Relaxed crystal structures

RuSiP3 (P-1), relaxed in r2SCAN:
{"group": "P-1", "cell": {"a": 5.285, "b": 6.017, "c": 6.027, "alpha": 107.87, "beta": 115.15, "gamma": 94.76}, "sites": [["Ru", "2i", 0.2113, 0.232, 0.2195], ["P", "2i", 0.056, 0.1942, 0.5155], ["Si", "2i", 0.2541, 0.8309, 0.1237], ["P", "2i", 0.2966, 0.6652, 0.4257], ["P", "2i", 0.393, 0.3059, 0.9462]]}
